Relaxed structures: ScOCl

In ScOCl, a fraction x of the Sc atoms was replaced by V. Every composition used one cell of 12 atoms with 4 of these sites, and the atoms and the lattice relaxed.

ScOCl (Pmmn), relaxed in r2SCAN+D3(BJ):
{"group": "Pmmn", "origin": 2, "cell": {"a": 3.459, "b": 3.941, "c": 8.099}, "sites": [["Cl", "2b", 0.25, 0.75, 0.3392], ["O", "2b", 0.25, 0.75, 0.9616], ["Sc", "2a", 0.25, 0.25, 0.8838]]}

Sc3VO4Cl4 (Fmm2), spin-polarized, relaxed in rVV10:
{"group": "Fmm2", "cell": {"a": 6.923, "b": 7.85, "c": 16.01}, "sites": [["Cl", "8c", 0, 0.2486, 0.1728], ["Cl", "8d", 0.2382, 0, 0.831], ["O", "8c", 0, 0.2432, 0.9773], ["O", "8d", 0.2473, 0, 0.52], ["Sc", "4a", 0, 0, 0.4397], ["Sc", "8b", 0.25, 0.25, 0.0588], ["V", "4a", 0, 0, 0.9406]]}

ScVO2Cl2 (Pmm2), spin-polarized, relaxed in r2SCAN+D3(BJ):
{"group": "Pmm2", "cell": {"a": 3.396, "b": 3.847, "c": 7.974}, "sites": [["Cl", "1a", 0, 0, 0.3272], ["Cl", "1d", 0.5, 0.5, 0.6571], ["O", "1a", 0, 0, 0.9648], ["O", "1d", 0.5, 0.5, 0.0474], ["Sc", "1b", 0, 0.5, 0.8856], ["V", "1c", 0.5, 0, 0.118]]}

ScVO2Cl2 (Pmm2), spin-polarized, relaxed in rVV10:
{"group": "Pmm2", "cell": {"a": 3.441, "b": 3.861, "c": 7.913}, "sites": [["Cl", "1b", 0, 0.5, 0.6517], ["Cl", "1c", 0.5, 0, 0.3307], ["O", "1b", 0, 0.5, 0.0514], ["O", "1c", 0.5, 0, 0.9621], ["Sc", "1d", 0.5, 0.5, 0.8825], ["V", "1a", 0, 0, 0.1217]]}

ScV3O4Cl4 (Fmm2), spin-polarized, relaxed in rVV10:
{"group": "Fmm2", "cell": {"a": 6.776, "b": 7.623, "c": 15.787}, "sites": [["Cl", "8c", 0, 0.2484, 0.3339], ["Cl", "8d", 0.2411, 0, 0.1712], ["O", "8c", 0, 0.2421, 0.0217], ["O", "8d", 0.2479, 0, 0.9741], ["Sc", "4a", 0, 0, 0.5589], ["V", "4a", 0, 0, 0.0601], ["V", "8b", 0.25, 0.25, 0.4397]]}
